Relaxed structures from a DFT study of an adlayer of CHC on Co(0001)

They can include metastable forms and reference structures, such as a clean host or a free molecule. Learned potentials proposed many of the starting structures, and made any amorphous part.

A slab (C10Co64H5, net moment 96.1 μB), relaxed in rev-vdW-DF2 with the first 32 atoms held:
79
Lattice="9.913 0 0 -4.9565 8.5849 0 0 0 22.5" pbc="T T F"
Co 0 1.431 6
Co 2.478 1.431 6
Co 4.957 1.431 6
Co 7.435 1.431 6
Co -1.239 3.577 6
Co 1.239 3.577 6
Co 3.717 3.577 6
Co 6.196 3.577 6
Co -2.478 5.723 6
Co 0 5.723 6
Co 2.478 5.723 6
Co 4.957 5.723 6
Co -3.717 7.87 6
Co -1.239 7.87 6
Co 1.239 7.87 6
Co 3.717 7.87 6
Co 1.239 0.715 8.001
Co 3.717 0.715 8.001
Co 6.196 0.715 8.001
Co 8.674 0.715 8.001
Co 0 2.862 8.001
Co 2.478 2.862 8.001
Co 4.957 2.862 8.001
Co 7.435 2.862 8.001
Co -1.239 5.008 8.001
Co 1.239 5.008 8.001
Co 3.717 5.008 8.001
Co 6.196 5.008 8.001
Co -2.478 7.154 8.001
Co 0 7.154 8.001
Co 2.478 7.154 8.001
Co 4.957 7.154 8.001
Co 0.005 1.42 9.985
Co 2.46 1.441 10.016
Co 4.976 1.408 10.018
Co 7.421 1.417 10.014
Co -1.215 3.611 9.994
Co 1.248 3.596 10.016
Co 3.712 3.578 9.979
Co 6.199 3.585 9.994
Co 2.466 5.71 10
Co 4.969 5.709 10.017
Co -1.241 7.845 10.04
Co 1.225 7.883 10.023
Co 3.725 7.872 9.973
Co -2.486 5.715 10.099
Co 0.006 5.752 10.129
Co -3.695 7.861 10.053
Co 8.7 0.713 11.908
Co 3.676 0.8 11.928
Co -0.046 2.802 11.931
Co 4.872 2.822 11.903
Co 7.538 2.832 11.899
Co 2.533 7.142 11.908
Co 1.243 0.724 12.01
Co 2.483 2.901 12.008
Co -1.187 4.96 12.043
Co 3.68 4.98 11.954
Co 4.914 7.222 11.951
Co 6.243 0.847 12.238
Co 6.236 4.902 12.197
Co 1.244 5.126 12.158
Co -2.641 7.076 12.161
Co -0.021 7.198 12.26
C 6.249 3.328 13.14
C 1.242 3.451 13.22
C 4.735 5.767 13.177
C -1.34 7.956 13.194
C 1.499 7.971 13.226
C 2.527 0.144 13.464
C 0.055 4.066 13.489
C 5.932 6.326 13.548
C 5.743 2.148 13.605
C 1.445 6.646 13.559
H 2.073 0.435 14.419
H -0.427 4.319 14.44
H 1.544 6.166 14.537
H 5.368 1.855 14.59
H -3.616 6.536 14.557

A slab (C10Co64H5, net moment 96.8 μB), relaxed in rev-vdW-DF2 with the first 32 atoms held:
79
Lattice="9.913 0 0 -4.9565 8.5849 0 0 0 22.5" pbc="T T F"
Co 0 1.431 6
Co 2.478 1.431 6
Co 4.957 1.431 6
Co 7.435 1.431 6
Co -1.239 3.577 6
Co 1.239 3.577 6
Co 3.717 3.577 6
Co 6.196 3.577 6
Co -2.478 5.723 6
Co 0 5.723 6
Co 2.478 5.723 6
Co 4.957 5.723 6
Co -3.717 7.87 6
Co -1.239 7.87 6
Co 1.239 7.87 6
Co 3.717 7.87 6
Co 1.239 0.715 8.001
Co 3.717 0.715 8.001
Co 6.196 0.715 8.001
Co 8.674 0.715 8.001
Co 0 2.862 8.001
Co 2.478 2.862 8.001
Co 4.957 2.862 8.001
Co 7.435 2.862 8.001
Co -1.239 5.008 8.001
Co 1.239 5.008 8.001
Co 3.717 5.008 8.001
Co 6.196 5.008 8.001
Co -2.478 7.154 8.001
Co 0 7.154 8.001
Co 2.478 7.154 8.001
Co 4.957 7.154 8.001
Co -0.018 1.437 10.043
Co 2.484 1.426 9.989
Co 4.94 1.403 10.042
Co -1.238 3.555 10.035
Co 1.217 3.571 10.043
Co 3.742 3.599 9.972
Co 6.224 3.569 10.025
Co -2.48 5.716 10.007
Co 0.015 5.716 9.996
Co 2.488 5.694 10.016
Co -3.708 7.847 9.993
Co -1.253 7.873 10.012
Co 1.249 7.885 9.995
Co 3.721 7.876 10.021
Co 7.422 1.449 10.082
Co 4.939 5.712 10.061
Co 1.199 0.642 11.906
Co 4.921 2.855 11.907
Co 2.554 2.998 11.902
Co -1.208 5.066 11.945
Co 0.051 7.15 11.908
Co 2.411 7.082 11.931
Co 6.156 0.691 12.021
Co 8.636 0.717 12.034
Co 1.214 4.999 12.015
Co 6.211 5.059 11.983
Co -2.499 7.113 11.999
Co 5.003 7.146 11.986
Co 3.707 0.757 12.178
Co 0.171 2.774 12.199
Co 3.771 5.055 12.208
Co 7.47 2.83 12.261
C 2.374 1.583 13.107
C 6.107 3.522 13.183
C -1.157 3.619 13.216
C -1.258 7.65 13.23
C 3.645 7.9 13.177
C -0.043 4.357 13.494
C 3.566 6.589 13.539
C -0.131 8.365 13.52
C 1.101 1.716 13.574
C 4.942 4.103 13.557
H 5.323 0.033 14.461
H 0.396 4.624 14.463
H 0.652 1.584 14.562
H 4.534 4.194 14.571
H 3.502 6.188 14.557

A slab (C10Co64H5, net moment 96.9 μB), relaxed in rev-vdW-DF2 with the first 32 atoms held:
79
Lattice="9.913 0 0 -4.9565 8.5849 0 0 0 22.5" pbc="T T F"
Co 0 1.431 6
Co 2.478 1.431 6
Co 4.957 1.431 6
Co 7.435 1.431 6
Co -1.239 3.577 6
Co 1.239 3.577 6
Co 3.717 3.577 6
Co 6.196 3.577 6
Co -2.478 5.723 6
Co 0 5.723 6
Co 2.478 5.723 6
Co 4.957 5.723 6
Co -3.717 7.87 6
Co -1.239 7.87 6
Co 1.239 7.87 6
Co 3.717 7.87 6
Co 1.239 0.715 8.001
Co 3.717 0.715 8.001
Co 6.196 0.715 8.001
Co 8.674 0.715 8.001
Co 0 2.862 8.001
Co 2.478 2.862 8.001
Co 4.957 2.862 8.001
Co 7.435 2.862 8.001
Co -1.239 5.008 8.001
Co 1.239 5.008 8.001
Co 3.717 5.008 8.001
Co 6.196 5.008 8.001
Co -2.478 7.154 8.001
Co 0 7.154 8.001
Co 2.478 7.154 8.001
Co 4.957 7.154 8.001
Co 0.005 1.438 9.977
Co 2.492 1.431 9.992
Co 4.953 1.427 10.012
Co 7.437 1.44 10.024
Co -1.255 3.551 10.04
Co 1.227 3.591 10.022
Co 3.728 3.608 10.035
Co 6.209 3.562 10.016
Co -2.474 5.74 10.009
Co 0.011 5.712 10.003
Co 4.927 5.726 10.026
Co -3.715 7.854 10.017
Co -1.261 7.866 10.043
Co 1.267 7.865 10.007
Co 3.723 7.852 10.03
Co 2.473 5.712 10.066
Co 8.749 0.685 11.934
Co 1.253 0.775 11.918
Co 2.533 2.844 11.93
Co -1.279 4.969 11.925
Co 6.186 5.072 11.909
Co 0.036 7.249 11.919
Co 3.685 0.722 11.999
Co 6.146 0.672 11.965
Co -0.008 2.824 11.986
Co 4.923 2.821 11.971
Co 4.96 7.133 12.044
Co 2.548 7.188 12.027
Co 7.468 2.844 12.242
Co 3.72 4.957 12.197
Co 1.267 5.067 12.176
Co -2.357 7.109 12.201
C -0.054 5.846 13.126
C 7.514 1.327 13.202
C 1.219 3.359 13.197
C 6.189 3.675 13.174
C -3.815 7.942 13.225
C 7.432 0.007 13.492
C 2.293 0.051 13.481
C 2.3 4.123 13.561
C 5.133 4.429 13.552
C -1.303 6.144 13.571
H 2.751 0.36 14.427
H 2.484 8.072 14.456
H 2.658 4.341 14.572
H 4.849 4.76 14.558
H -1.732 6.113 14.578

A slab (C12Co64H6, net moment 93.4 μB), relaxed in rev-vdW-DF2 with the first 32 atoms held:
82
Lattice="9.913 0 0 -4.9565 8.5849 0 0 0 22.5" pbc="T T F"
Co 0 1.431 6
Co 2.478 1.431 6
Co 4.957 1.431 6
Co 7.435 1.431 6
Co -1.239 3.577 6
Co 1.239 3.577 6
Co 3.717 3.577 6
Co 6.196 3.577 6
Co -2.478 5.723 6
Co 0 5.723 6
Co 2.478 5.723 6
Co 4.957 5.723 6
Co -3.717 7.87 6
Co -1.239 7.87 6
Co 1.239 7.87 6
Co 3.717 7.87 6
Co 1.239 0.715 8.001
Co 3.717 0.715 8.001
Co 6.196 0.715 8.001
Co 8.674 0.715 8.001
Co 0 2.862 8.001
Co 2.478 2.862 8.001
Co 4.957 2.862 8.001
Co 7.435 2.862 8.001
Co -1.239 5.008 8.001
Co 1.239 5.008 8.001
Co 3.717 5.008 8.001
Co 6.196 5.008 8.001
Co -2.478 7.154 8.001
Co 0 7.154 8.001
Co 2.478 7.154 8.001
Co 4.957 7.154 8.001
Co 2.442 1.417 9.983
Co 4.98 1.406 9.999
Co 7.42 1.414 10.012
Co 0.025 1.454 10.028
Co -1.188 3.583 10.003
Co 1.228 3.604 9.993
Co 3.736 3.614 9.997
Co 6.215 3.574 10.007
Co -2.5 5.688 10.023
Co 2.489 5.704 10.037
Co 4.957 5.723 10.047
Co -0.02 5.762 10.029
Co -1.257 7.847 9.998
Co 1.22 7.876 10.015
Co 3.735 7.862 9.988
Co -3.73 7.888 10.093
Co 8.689 0.713 11.91
Co 3.683 0.781 11.869
Co 2.536 2.845 11.852
Co 4.905 2.805 11.902
Co 7.611 2.825 11.916
Co -1.225 4.992 11.916
Co 2.514 7.16 11.917
Co 1.183 5.189 12.022
Co -2.603 7.002 12.012
Co 4.932 7.251 12.123
Co 6.219 0.826 12.213
Co 0.087 2.981 12.246
Co 6.258 4.861 12.188
Co -0.133 7.184 12.207
Co 1.338 0.674 12.323
Co 3.617 4.941 12.269
C 6.295 3.288 13.129
C 1.506 3.753 13.167
C 4.872 5.724 13.243
C 1.364 7.927 13.188
C -1.51 7.981 13.152
C -0.2 1.556 13.264
C 6.09 6.273 13.546
C 1.287 6.601 13.517
C 9.743 0.239 13.593
C 2.786 0.499 13.617
C 5.812 2.107 13.608
C 2.805 3.77 13.601
H 3.286 3.452 14.53
H 1.338 6.125 14.5
H -3.393 6.546 14.513
H 2.811 1.048 14.564
H 5.452 1.818 14.6
H 4.685 8.327 14.56

A slab (C12Co64H6, net moment 93.2 μB), relaxed in rev-vdW-DF2 with the first 32 atoms held:
82
Lattice="9.913 0 0 -4.9565 8.5849 0 0 0 22.5" pbc="T T F"
Co 0 1.431 6
Co 2.478 1.431 6
Co 4.957 1.431 6
Co 7.435 1.431 6
Co -1.239 3.577 6
Co 1.239 3.577 6
Co 3.717 3.577 6
Co 6.196 3.577 6
Co -2.478 5.723 6
Co 0 5.723 6
Co 2.478 5.723 6
Co 4.957 5.723 6
Co -3.717 7.87 6
Co -1.239 7.87 6
Co 1.239 7.87 6
Co 3.717 7.87 6
Co 1.239 0.715 8.001
Co 3.717 0.715 8.001
Co 6.196 0.715 8.001
Co 8.674 0.715 8.001
Co 0 2.862 8.001
Co 2.478 2.862 8.001
Co 4.957 2.862 8.001
Co 7.435 2.862 8.001
Co -1.239 5.008 8.001
Co 1.239 5.008 8.001
Co 3.717 5.008 8.001
Co 6.196 5.008 8.001
Co -2.478 7.154 8.001
Co 0 7.154 8.001
Co 2.478 7.154 8.001
Co 4.957 7.154 8.001
Co 0.018 1.436 10.027
Co 2.446 1.417 9.966
Co 4.983 1.414 9.982
Co 7.42 1.435 10.034
Co -1.189 3.58 10.022
Co 1.226 3.605 10.027
Co 3.711 3.611 9.983
Co 6.221 3.574 9.995
Co -2.485 5.682 10.016
Co 4.97 5.705 10.014
Co -1.252 7.842 9.992
Co -3.709 7.879 10.038
Co 1.216 7.89 10.032
Co 3.709 7.86 9.973
Co 2.474 5.715 10.056
Co 0.014 5.764 10.072
Co 3.685 0.806 11.847
Co 8.653 0.66 11.924
Co 2.463 2.841 11.898
Co 4.873 2.824 11.861
Co -1.227 4.996 11.923
Co 2.468 7.202 11.946
Co 4.919 7.198 11.934
Co 7.643 2.812 12.01
Co -2.621 6.997 12.007
Co 0.079 2.953 12.182
Co 6.267 4.837 12.198
Co 3.687 4.999 12.173
Co 1.159 5.175 12.181
Co -0.172 7.212 12.22
Co 1.338 0.661 12.266
Co 6.171 0.868 12.258
C 6.225 3.22 13.129
C -1.585 8.034 13.13
C -0.036 1.275 13.215
C 2.511 4.171 13.216
C 4.915 5.802 13.17
C 1.321 7.966 13.224
C 8.742 1.962 13.524
C 6.103 6.386 13.516
C 2.754 0.583 13.592
C 5.54 2.135 13.602
C 1.298 3.698 13.593
C 1.175 6.655 13.584
H 2.813 1.154 14.521
H 5.036 1.908 14.543
H 8.266 2.13 14.493
H -3.442 6.653 14.509
H 0.908 3.513 14.6
H 1.196 6.224 14.589

A slab (C12Co64H6, net moment 93.9 μB), relaxed in rev-vdW-DF2 with the first 32 atoms held:
82
Lattice="9.913 0 0 -4.9565 8.5849 0 0 0 22.5" pbc="T T F"
Co 0 1.431 6
Co 2.478 1.431 6
Co 4.957 1.431 6
Co 7.435 1.431 6
Co -1.239 3.577 6
Co 1.239 3.577 6
Co 3.717 3.577 6
Co 6.196 3.577 6
Co -2.478 5.723 6
Co 0 5.723 6
Co 2.478 5.723 6
Co 4.957 5.723 6
Co -3.717 7.87 6
Co -1.239 7.87 6
Co 1.239 7.87 6
Co 3.717 7.87 6
Co 1.239 0.715 8.001
Co 3.717 0.715 8.001
Co 6.196 0.715 8.001
Co 8.674 0.715 8.001
Co 0 2.862 8.001
Co 2.478 2.862 8.001
Co 4.957 2.862 8.001
Co 7.435 2.862 8.001
Co -1.239 5.008 8.001
Co 1.239 5.008 8.001
Co 3.717 5.008 8.001
Co 6.196 5.008 8.001
Co -2.478 7.154 8.001
Co 0 7.154 8.001
Co 2.478 7.154 8.001
Co 4.957 7.154 8.001
Co 0.017 1.442 10.011
Co 2.45 1.424 9.986
Co 4.972 1.406 9.996
Co 7.41 1.436 10.03
Co -1.194 3.577 10.023
Co 1.231 3.606 10.023
Co 3.717 3.616 9.982
Co 6.22 3.57 9.987
Co -2.481 5.675 9.995
Co 4.975 5.698 10.024
Co -3.729 7.895 10.014
Co -1.256 7.851 10.005
Co 1.223 7.883 10.041
Co 3.702 7.856 9.965
Co 2.485 5.714 10.094
Co 0.018 5.758 10.071
Co 8.649 0.67 11.892
Co 3.676 0.808 11.893
Co 4.882 2.829 11.856
Co 2.479 2.879 11.902
Co -1.23 4.984 11.925
Co -2.624 7.001 11.919
Co 4.919 7.178 11.92
Co 7.629 2.806 12.018
Co 2.502 7.191 12.007
Co 1.318 0.65 12.219
Co 0.082 2.949 12.159
Co 6.305 4.833 12.201
Co 1.165 5.155 12.191
Co -0.165 7.19 12.18
Co 6.166 0.852 12.267
Co 3.746 5.065 12.259
C 6.211 3.232 13.149
C -1.568 7.939 13.101
C -0.04 1.278 13.181
C 2.554 4.177 13.243
C 1.288 7.941 13.229
C 5.337 5.871 13.26
C 8.74 1.956 13.512
C 2.649 0.389 13.598
C 5.533 2.133 13.605
C 1.346 3.67 13.585
C 4.19 6.463 13.626
C 1.079 6.633 13.587
H 5.012 1.905 14.537
H 8.275 2.116 14.488
H 3.725 6.82 14.541
H 2.615 0.855 14.586
H 0.946 3.439 14.578
H 1.028 6.207 14.594

A slab (C12Co64H6, net moment 92.6 μB), relaxed in rev-vdW-DF2 with the first 32 atoms held:
82
Lattice="9.913 0 0 -4.9565 8.5849 0 0 0 22.5" pbc="T T F"
Co 0 1.431 6
Co 2.478 1.431 6
Co 4.957 1.431 6
Co 7.435 1.431 6
Co -1.239 3.577 6
Co 1.239 3.577 6
Co 3.717 3.577 6
Co 6.196 3.577 6
Co -2.478 5.723 6
Co 0 5.723 6
Co 2.478 5.723 6
Co 4.957 5.723 6
Co -3.717 7.87 6
Co -1.239 7.87 6
Co 1.239 7.87 6
Co 3.717 7.87 6
Co 1.239 0.715 8.001
Co 3.717 0.715 8.001
Co 6.196 0.715 8.001
Co 8.674 0.715 8.001
Co 0 2.862 8.001
Co 2.478 2.862 8.001
Co 4.957 2.862 8.001
Co 7.435 2.862 8.001
Co -1.239 5.008 8.001
Co 1.239 5.008 8.001
Co 3.717 5.008 8.001
Co 6.196 5.008 8.001
Co -2.478 7.154 8.001
Co 0 7.154 8.001
Co 2.478 7.154 8.001
Co 4.957 7.154 8.001
Co 2.434 1.399 9.946
Co 0.019 1.441 10.025
Co 4.987 1.414 9.974
Co 7.428 1.438 10.037
Co -1.179 3.583 10.027
Co 1.231 3.606 10.04
Co 3.718 3.617 9.977
Co 6.232 3.575 9.99
Co -2.491 5.686 10.022
Co 4.958 5.695 10.025
Co -1.252 7.839 9.996
Co -3.716 7.87 10.045
Co 1.219 7.889 10.03
Co 3.717 7.862 9.975
Co 2.474 5.712 10.062
Co 0.01 5.768 10.072
Co 3.692 0.812 11.835
Co 4.892 2.836 11.845
Co 8.668 0.664 11.929
Co 2.536 2.82 11.853
Co -1.237 5.017 11.925
Co 2.488 7.205 11.945
Co 4.91 7.155 11.946
Co 7.659 2.825 12.018
Co -2.628 6.999 12.022
Co 1.334 0.665 12.237
Co 6.182 0.883 12.233
Co 3.612 4.949 12.243
Co 6.244 4.854 12.207
Co 1.144 5.236 12.185
Co -0.186 7.24 12.241
Co 0.115 2.993 12.257
C 6.234 3.232 13.127
C -1.603 8.066 13.138
C -0.016 1.297 13.198
C 2.319 4.05 13.202
C 4.852 5.768 13.221
C 1.334 7.992 13.2
C -1.141 2.004 13.52
C 6.042 6.373 13.528
C 2.73 0.621 13.578
C 5.55 2.139 13.586
C 1.203 6.685 13.584
C 1.035 3.922 13.666
H 2.773 1.201 14.502
H 5.036 1.907 14.52
H 8.327 2.184 14.503
H -3.481 6.663 14.507
H 1.246 6.291 14.604
H 0.613 4.031 14.672

A slab (C14Co64H7, net moment 90 μB), relaxed in rev-vdW-DF2 with the first 32 atoms held:
85
Lattice="9.913 0 0 -4.9565 8.5849 0 0 0 22.5" pbc="T T F"
Co 0 1.431 6
Co 2.478 1.431 6
Co 4.957 1.431 6
Co 7.435 1.431 6
Co -1.239 3.577 6
Co 1.239 3.577 6
Co 3.717 3.577 6
Co 6.196 3.577 6
Co -2.478 5.723 6
Co 0 5.723 6
Co 2.478 5.723 6
Co 4.957 5.723 6
Co -3.717 7.87 6
Co -1.239 7.87 6
Co 1.239 7.87 6
Co 3.717 7.87 6
Co 1.239 0.715 8.001
Co 3.717 0.715 8.001
Co 6.196 0.715 8.001
Co 8.674 0.715 8.001
Co 0 2.862 8.001
Co 2.478 2.862 8.001
Co 4.957 2.862 8.001
Co 7.435 2.862 8.001
Co -1.239 5.008 8.001
Co 1.239 5.008 8.001
Co 3.717 5.008 8.001
Co 6.196 5.008 8.001
Co -2.478 7.154 8.001
Co 0 7.154 8.001
Co 2.478 7.154 8.001
Co 4.957 7.154 8.001
Co 2.467 1.4 9.971
Co 4.976 1.397 9.995
Co 7.475 1.471 10.028
Co 6.205 3.527 9.973
Co -1.224 3.597 9.986
Co 1.195 3.588 10.036
Co 3.688 3.607 9.972
Co -2.549 5.714 9.973
Co 2.463 5.705 10.02
Co 4.943 5.695 10.028
Co 0.057 5.774 9.998
Co -1.257 7.83 10.021
Co 3.742 7.846 10.014
Co 1.253 7.919 10.009
Co 0.022 1.468 10.052
Co -3.74 7.845 10.086
Co 4.813 2.817 11.849
Co -1.216 5.184 11.809
Co 3.723 0.752 11.927
Co 2.459 2.785 11.876
Co 2.492 7.129 11.925
Co 8.717 0.663 11.953
Co 6.302 4.735 12.034
Co 1.359 0.614 12.071
Co 3.595 4.927 12.15
Co -2.659 6.975 12.12
Co 0.083 7.199 12.128
Co 6.292 0.969 12.184
Co 4.899 7.162 12.201
Co 8.048 2.909 12.259
Co 1.134 4.988 12.265
C 6.364 2.994 12.94
C 4.939 5.491 13.131
C -1.273 7.81 13.068
Co 0.463 2.547 13.16
C -0.41 4.256 13.164
C 1.459 8.097 13.186
C 2.43 4.075 13.293
C 0.038 0.829 13.463
C 5.513 2.115 13.538
C 6.105 6.09 13.525
C -2.342 8.53 13.488
C 1.372 6.803 13.583
C 4.27 8.287 13.657
C 2.137 2.924 13.954
C -1.065 3.393 13.985
H 2.253 0.117 14.506
H 5.118 1.897 14.528
H -3.444 6.273 14.541
H 3.693 7.932 14.515
H 1.391 6.314 14.558
H 2.675 2.377 14.731
H -1.546 3.374 14.962

A slab (C14Co64H7, net moment 90.7 μB), relaxed in rev-vdW-DF2 with the first 32 atoms held:
85
Lattice="9.913 0 0 -4.9565 8.5849 0 0 0 22.5" pbc="T T F"
Co 0 1.431 6
Co 2.478 1.431 6
Co 4.957 1.431 6
Co 7.435 1.431 6
Co -1.239 3.577 6
Co 1.239 3.577 6
Co 3.717 3.577 6
Co 6.196 3.577 6
Co -2.478 5.723 6
Co 0 5.723 6
Co 2.478 5.723 6
Co 4.957 5.723 6
Co -3.717 7.87 6
Co -1.239 7.87 6
Co 1.239 7.87 6
Co 3.717 7.87 6
Co 1.239 0.715 8.001
Co 3.717 0.715 8.001
Co 6.196 0.715 8.001
Co 8.674 0.715 8.001
Co 0 2.862 8.001
Co 2.478 2.862 8.001
Co 4.957 2.862 8.001
Co 7.435 2.862 8.001
Co -1.239 5.008 8.001
Co 1.239 5.008 8.001
Co 3.717 5.008 8.001
Co 6.196 5.008 8.001
Co -2.478 7.154 8.001
Co 0 7.154 8.001
Co 2.478 7.154 8.001
Co 4.957 7.154 8.001
Co 3.671 3.597 9.935
Co 2.475 1.398 10.038
Co 4.99 1.432 9.991
Co 7.458 1.422 9.994
Co 0.051 1.46 10.043
Co -1.224 3.53 10.031
Co 1.186 3.596 10.001
Co 6.227 3.6 9.991
Co -2.492 5.711 9.987
Co -0.005 5.748 9.989
Co 2.483 5.688 10.021
Co 4.946 5.713 10.047
Co 1.232 7.843 9.993
Co -1.234 7.891 10.042
Co 3.758 7.871 9.988
Co -3.738 7.892 10.078
Co 4.892 3.096 11.82
Co 8.742 0.756 11.922
Co 2.449 2.884 11.858
Co -1.213 4.996 11.873
Co -2.56 7.073 11.942
Co 2.638 7.085 11.885
Co 6.326 0.62 12.027
Co 1.211 5.145 12.033
Co 3.817 0.902 12.108
Co 7.296 2.794 12.056
Co 6.3 4.987 12.224
Co -0.126 7.136 12.185
Co 4.992 7.252 12.197
Co 3.602 4.937 12.312
Co 1.39 0.696 12.371
Co -0.021 3.092 12.721
C 5.174 1.767 13.017
C 1.433 7.771 13.079
C -2.273 4.172 13.227
C -1.476 7.921 13.152
C -0.114 1.448 13.345
C 1.58 3.769 13.283
C 4.83 5.682 13.329
C 6.445 1.858 13.538
C 1.292 6.479 13.5
C 9.745 0.115 13.605
C 2.894 3.732 13.644
C 2.785 0.401 13.684
C 6.002 6.249 13.663
C -1.054 4.305 13.804
H 6.848 1.729 14.546
H 3.415 3.306 14.503
H 1.322 6.091 14.523
H -3.406 6.557 14.577
H 4.666 8.228 14.586
H 2.761 0.835 14.689
H -0.7 4.865 14.671

A slab (C14Co64H7, net moment 90.5 μB), relaxed in rev-vdW-DF2 with the first 32 atoms held:
85
Lattice="9.913 0 0 -4.9565 8.5849 0 0 0 22.5" pbc="T T F"
Co 0 1.431 6
Co 2.478 1.431 6
Co 4.957 1.431 6
Co 7.435 1.431 6
Co -1.239 3.577 6
Co 1.239 3.577 6
Co 3.717 3.577 6
Co 6.196 3.577 6
Co -2.478 5.723 6
Co 0 5.723 6
Co 2.478 5.723 6
Co 4.957 5.723 6
Co -3.717 7.87 6
Co -1.239 7.87 6
Co 1.239 7.87 6
Co 3.717 7.87 6
Co 1.239 0.715 8.001
Co 3.717 0.715 8.001
Co 6.196 0.715 8.001
Co 8.674 0.715 8.001
Co 0 2.862 8.001
Co 2.478 2.862 8.001
Co 4.957 2.862 8.001
Co 7.435 2.862 8.001
Co -1.239 5.008 8.001
Co 1.239 5.008 8.001
Co 3.717 5.008 8.001
Co 6.196 5.008 8.001
Co -2.478 7.154 8.001
Co 0 7.154 8.001
Co 2.478 7.154 8.001
Co 4.957 7.154 8.001
Co 2.49 1.443 9.991
Co 5.016 1.437 10.002
Co 7.432 1.432 10.043
Co 0.047 1.468 10.021
Co 1.184 3.602 10.009
Co 3.693 3.603 9.95
Co 6.25 3.606 10.049
Co -2.494 5.698 9.955
Co -0.001 5.731 9.959
Co 2.486 5.671 10.033
Co 1.223 7.817 10.006
Co -3.766 7.89 10.039
Co -1.267 7.916 10.004
Co 3.751 7.878 9.95
Co -1.235 3.506 10.057
Co 4.952 5.72 10.133
Co -1.282 4.963 11.839
Co 8.743 0.679 11.886
Co 2.455 2.91 11.865
Co 4.921 3.119 11.867
Co -2.66 7.011 11.874
Co 2.743 7.049 11.874
Co 3.846 0.948 12.046
Co 6.326 0.451 12.084
Co 1.433 0.701 12.091
Co 1.139 5.17 12.074
Co -0.277 7.133 12.067
Co 7.338 2.665 12.332
Co 3.566 4.919 12.382
Co 5.004 7.271 12.419
Co 6.254 5.006 12.468
Co -0.016 2.872 12.585
C 5.237 1.729 13.005
C 1.36 7.407 13.007
C -1.611 7.978 13.024
C 0.07 1.154 13.279
C 1.444 3.753 13.273
C -2.196 4.29 13.288
C 4.687 5.662 13.52
C 2.697 0.47 13.565
C 0.706 6.343 13.569
C 9.315 0.03 13.679
C 6.433 1.588 13.654
C 2.748 3.738 13.677
C -1.412 3.322 13.853
C 5.808 6.234 13.948
H 2.619 0.886 14.571
H 3.25 3.326 14.556
H 0.39 6.073 14.578
H 3.766 8.369 14.566
H 6.721 1.35 14.68
H -3.58 6.542 14.847
H -1.399 2.957 14.886

A slab (C14Co64H7, net moment 90.4 μB), relaxed in rev-vdW-DF2 with the first 32 atoms held:
85
Lattice="9.913 0 0 -4.9565 8.5849 0 0 0 22.5" pbc="T T F"
Co 0 1.431 6
Co 2.478 1.431 6
Co 4.957 1.431 6
Co 7.435 1.431 6
Co -1.239 3.577 6
Co 1.239 3.577 6
Co 3.717 3.577 6
Co 6.196 3.577 6
Co -2.478 5.723 6
Co 0 5.723 6
Co 2.478 5.723 6
Co 4.957 5.723 6
Co -3.717 7.87 6
Co -1.239 7.87 6
Co 1.239 7.87 6
Co 3.717 7.87 6
Co 1.239 0.715 8.001
Co 3.717 0.715 8.001
Co 6.196 0.715 8.001
Co 8.674 0.715 8.001
Co 0 2.862 8.001
Co 2.478 2.862 8.001
Co 4.957 2.862 8.001
Co 7.435 2.862 8.001
Co -1.239 5.008 8.001
Co 1.239 5.008 8.001
Co 3.717 5.008 8.001
Co 6.196 5.008 8.001
Co -2.478 7.154 8.001
Co 0 7.154 8.001
Co 2.478 7.154 8.001
Co 4.957 7.154 8.001
Co 2.49 1.442 9.991
Co 5.016 1.437 10.001
Co 7.432 1.432 10.043
Co 0.047 1.468 10.021
Co 1.184 3.601 10.008
Co 3.693 3.603 9.951
Co 6.25 3.606 10.049
Co -2.494 5.698 9.956
Co -0.001 5.731 9.96
Co 2.486 5.671 10.033
Co 1.223 7.817 10.005
Co -3.766 7.889 10.039
Co -1.267 7.915 10.004
Co 3.751 7.878 9.951
Co -1.235 3.507 10.057
Co 4.952 5.719 10.132
Co -1.283 4.964 11.839
Co 8.743 0.679 11.886
Co 2.454 2.908 11.865
Co 4.922 3.116 11.867
Co -2.659 7.013 11.874
Co 2.742 7.049 11.875
Co 3.845 0.945 12.047
Co 6.325 0.452 12.084
Co 1.431 0.701 12.091
Co 1.139 5.169 12.075
Co -0.276 7.133 12.068
Co 7.338 2.665 12.334
Co 3.564 4.916 12.377
Co 5.003 7.271 12.419
Co 6.253 5.007 12.467
Co -0.016 2.872 12.585
C 5.234 1.727 13.007
C 1.36 7.41 13.008
C -1.61 7.975 13.027
C 0.069 1.154 13.279
C 1.445 3.751 13.273
C -2.197 4.292 13.289
C 4.681 5.662 13.517
C 2.695 0.467 13.564
C 0.711 6.344 13.569
C 9.314 0.029 13.678
C 6.432 1.589 13.654
C 2.749 3.735 13.675
C -1.412 3.324 13.854
C 5.802 6.232 13.949
H 2.616 0.883 14.571
H 3.252 3.325 14.554
H 0.395 6.074 14.578
H 3.764 8.367 14.565
H 6.72 1.349 14.679
H -3.589 6.54 14.849
H -1.4 2.959 14.886
